Relaxed crystal structures

Cd3ZnO4 (Pmn21), relaxed in HSE06:
{"group": "Pmn2_1", "cell": {"a": 7.054, "b": 6.115, "c": 5.597}, "sites": [["Cd", "2a", 0, 0.1581, 0], ["Cd", "4b", 0.248, 0.3307, 0.4983], ["Zn", "2a", 0, 0.8295, 0.4967], ["O", "2a", 0, 0.1383, 0.6051], ["O", "2a", 0, 0.8262, 0.1432], ["O", "4b", 0.2342, 0.6765, 0.603]]}

Cd2(SO4)(OH)2 (C2/c), relaxed in HSE06:
{"group": "C2/c", "cell": {"a": 11.692, "b": 7.781, "c": 6.529, "beta": 117.25}, "sites": [["Cd", "8f", 0.2476, 0.097, 0.1841], ["H", "8f", 0.093, 0.1411, 0.692], ["S", "4e", 0, 0.312, 0.25], ["O", "8f", 0.0404, 0.2049, 0.109], ["O", "8f", 0.1091, 0.4222, 0.4044], ["O", "8f", 0.1835, 0.1337, 0.7994]]}

CdTiO3 (Pna21), relaxed in HSE06:
{"group": "Pna2_1", "cell": {"a": 5.415, "b": 5.289, "c": 7.671}, "sites": [["Cd", "4a", 0.0368, 0.0103, 0], ["Ti", "4a", 0.0077, 0.4986, 0.2519], ["O", "4a", 0.0292, 0.4075, 0.4861], ["O", "4a", 0.1929, 0.8003, 0.2854], ["O", "4a", 0.2186, 0.7934, 0.6891]]}

CdVO3Cl (Pnma), relaxed in HSE06:
{"group": "Pnma", "cell": {"a": 16.135, "b": 3.641, "c": 6.869}, "sites": [["Cd", "4c", 0.1652, 0.25, 0.0725], ["V", "4c", 0.4944, 0.25, 0.8197], ["O", "4c", 0.0096, 0.25, 0.397], ["O", "4c", 0.0731, 0.25, 0.8219], ["O", "4c", 0.407, 0.25, 0.6881], ["Cl", "4c", 0.2371, 0.25, 0.4314]]}

BiCd4O(BO3)3 (Cm), relaxed in HSE06:
{"group": "Cm", "cell": {"a": 8.025, "b": 15.903, "c": 3.524, "beta": 100.24}, "sites": [["Bi", "2a", 0.007, 0, 0.0163], ["Cd", "4b", 0.1496, 0.3856, 0.3357], ["Cd", "4b", 0.2752, 0.18, 0.6634], ["B", "2a", 0.387, 0, 0.7128], ["B", "4b", 0.4566, 0.3006, 0.0934], ["O", "2a", 0.2138, 0, 0.6002], ["O", "2a", 0.8214, 0, 0.425], ["O", "4b", 0.0964, 0.1472, 0.1021], ["O", "4b", 0.3012, 0.3239, 0.8914], ["O", "4b", 0.4717, 0.2266, 0.2924], ["O", "4b", 0.4709, 0.0754, 0.7682]]}

Cs2K2Cd3O5 (P-1), relaxed in HSE06:
{"group": "P-1", "cell": {"a": 6.614, "b": 9.278, "c": 9.492, "alpha": 65.58, "beta": 73.43, "gamma": 71.54}, "sites": [["Cs", "2i", 0.0483, 0.0766, 0.148], ["Cs", "2i", 0.3932, 0.2086, 0.7452], ["K", "2i", 0.0513, 0.4532, 0.1943], ["K", "2i", 0.2401, 0.0709, 0.4732], ["Cd", "2i", 0.1223, 0.6411, 0.4073], ["Cd", "2i", 0.4034, 0.6819, 0.9952], ["Cd", "2i", 0.4329, 0.6699, 0.6707], ["O", "2i", 0.1154, 0.753, 0.1553], ["O", "2i", 0.1878, 0.7766, 0.5202], ["O", "2i", 0.2319, 0.3783, 0.46], ["O", "2i", 0.3221, 0.4985, 0.9064], ["O", "2i", 0.428, 0.8644, 0.7589]]}

K2CdO2 (Pbcn), relaxed in HSE06:
{"group": "Pbcn", "cell": {"a": 10.04, "b": 6.209, "c": 6.19}, "sites": [["K", "8d", 0.1556, 0.1023, 0.1075], ["Cd", "4c", 0, 0.5355, 0.25], ["O", "8d", 0.0988, 0.3014, 0.4813]]}

Cd2P2O7 (P-1), relaxed in HSE06:
{"group": "P-1", "cell": {"a": 6.614, "b": 6.77, "c": 6.922, "alpha": 82.39, "beta": 65.08, "gamma": 81.33}, "sites": [["Cd", "2i", 0.1141, 0.1664, 0.2515], ["Cd", "2i", 0.2885, 0.3394, 0.6422], ["P", "2i", 0.2284, 0.6624, 0.2558], ["P", "2i", 0.3575, 0.8652, 0.8214], ["O", "2i", 0.0704, 0.8399, 0.3651], ["O", "2i", 0.0866, 0.5127, 0.2389], ["O", "2i", 0.2072, 0.7546, 0.7724], ["O", "2i", 0.2636, 0.0788, 0.8878], ["O", "2i", 0.3879, 0.5716, 0.3577], ["O", "2i", 0.404, 0.1415, 0.3511], ["O", "2i", 0.3934, 0.7431, 0.0236]]}

Cd4Al6O12Te (I-43m), relaxed in HSE06:
{"group": "I-43m", "cell": {"a": 8.978}, "sites": [["Cd", "8c", 0.1799, 0.1799, 0.1799], ["Al", "12d", 0.25, 0.5, 0], ["O", "24g", 0.1435, 0.1435, 0.4206], ["Te", "2a", 0, 0, 0]]}

CdSO4 (Cmcm), relaxed in HSE06:
{"group": "Cmcm", "cell": {"a": 5.345, "b": 8.336, "c": 7.244}, "sites": [["Cd", "4a", 0, 0, 0], ["S", "4c", 0, 0.3538, 0.25], ["O", "8f", 0, 0.2587, 0.0813], ["O", "8g", 0.2265, 0.4587, 0.25]]}
